Relaxed structures: Im-3m Li(110) on Pm-3m SrHg(110)

8 cells of Li(110) on 3 of SrHg(110), with [001] along [1-11]; the film is strained by −1.6% and −1.6% in the plane and +1.0% along its normal. The learned potential PET-MAD placed the film on the substrate, for up to three pairs of terminations. DFT then relaxed up to 6 Å on each side of the interface, with the rest of the substrate held and the rest of the film rigid, and the same atoms of each slab alone.

The interface (Hg15Li40Sr15), relaxed in r2SCAN+rVV10:
70
Lattice="3.9486 5.5842 0 -7.8972 5.5842 0 0 0 38.4" pbc="T T F"
Sr -3.952 5.582 7.467
Sr -0.003 5.582 7.467
Sr 3.945 5.582 7.467
Hg -1.982 2.789 7.643
Hg 1.966 2.789 7.643
Hg -1.982 8.374 7.643
Hg -5.924 5.586 10.235
Hg -1.975 5.586 10.235
Hg 1.973 5.586 10.235
Sr 0 2.791 10.326
Sr -3.949 8.375 10.326
Sr 0 8.375 10.326
Sr 0 0 13.08
Hg -1.974 2.792 13.08
Hg 1.974 2.792 13.08
Sr -3.949 5.584 13.08
Sr 0 5.584 13.08
Hg -1.974 8.376 13.08
Hg -5.92 5.596 15.771
Hg -1.955 5.605 15.776
Hg 1.958 5.587 15.774
Sr -3.946 8.387 15.826
Sr -3.945 2.818 15.869
Sr -0.002 2.794 15.873
Sr -3.92 5.668 18.442
Sr -3.969 11.126 18.436
Sr 0.004 5.617 18.49
Hg 1.9 2.758 18.849
Hg -1.899 8.48 18.863
Hg -1.957 2.83 18.955
Li 0.121 1.805 21.093
Li -4.068 3.941 21.166
Li 1.943 4.244 21.287
Li -4.915 7.137 21.284
Li -1.936 7.072 21.291
Li 1.198 7.069 21.343
Li -2.96 9.783 21.318
Li -1.205 4.251 21.368
Li -5.967 5.728 23.724
Li -3.053 5.684 23.693
Li 2.967 5.755 23.677
Li 0.89 2.938 23.817
Li -0.044 5.724 23.756
Li -1.066 8.494 23.841
Li -2.067 2.921 23.893
Li -4.032 8.506 23.856
Li -0.079 1.538 26.37
Li -4.027 4.33 26.37
Li -1.066 4.33 26.37
Li 1.896 4.33 26.37
Li -5.014 7.122 26.37
Li -2.053 7.122 26.37
Li 0.909 7.122 26.37
Li -3.04 9.914 26.37
Li -2.048 2.938 28.801
Li 0.914 2.938 28.801
Li -5.997 5.73 28.801
Li -3.035 5.73 28.801
Li -0.074 5.73 28.801
Li 2.888 5.73 28.801
Li -4.022 8.522 28.801
Li -1.061 8.522 28.801
Li -0.087 1.556 31.178
Li -4.036 4.348 31.178
Li -1.075 4.348 31.178
Li 1.887 4.348 31.178
Li -5.023 7.14 31.178
Li -2.062 7.14 31.178
Li 0.9 7.14 31.178
Li -3.049 9.932 31.178

The strained slab of Im-3m Li(110) alone (Li40), relaxed in r2SCAN+rVV10:
40
Lattice="3.9486 5.5842 0 -7.8972 5.5842 0 0 0 23.04" pbc="T T F"
Li -0.092 1.572 6.642
Li -4.041 4.365 6.642
Li -1.08 4.365 6.642
Li 1.882 4.365 6.642
Li -5.028 7.157 6.642
Li -2.067 7.157 6.642
Li 0.895 7.157 6.642
Li -3.054 9.949 6.642
Li -2.053 2.956 9.042
Li 0.908 2.956 9.042
Li -6.002 5.748 9.042
Li -3.041 5.748 9.042
Li -0.079 5.748 9.042
Li 2.882 5.748 9.042
Li -4.028 8.54 9.042
Li -1.066 8.54 9.042
Li -0.081 1.554 11.517
Li -4.029 4.346 11.517
Li -1.068 4.346 11.517
Li 1.894 4.346 11.517
Li -5.016 7.139 11.517
Li -2.055 7.139 11.517
Li 0.906 7.139 11.517
Li -3.042 9.931 11.517
Li -2.05 2.954 13.948
Li 0.911 2.954 13.948
Li -5.999 5.747 13.948
Li -3.037 5.747 13.948
Li -0.076 5.747 13.948
Li 2.886 5.747 13.948
Li -4.024 8.539 13.948
Li -1.063 8.539 13.948
Li -0.09 1.573 16.325
Li -4.038 4.365 16.325
Li -1.077 4.365 16.325
Li 1.885 4.365 16.325
Li -5.025 7.157 16.325
Li -2.064 7.157 16.325
Li 0.897 7.157 16.325
Li -3.051 9.949 16.325
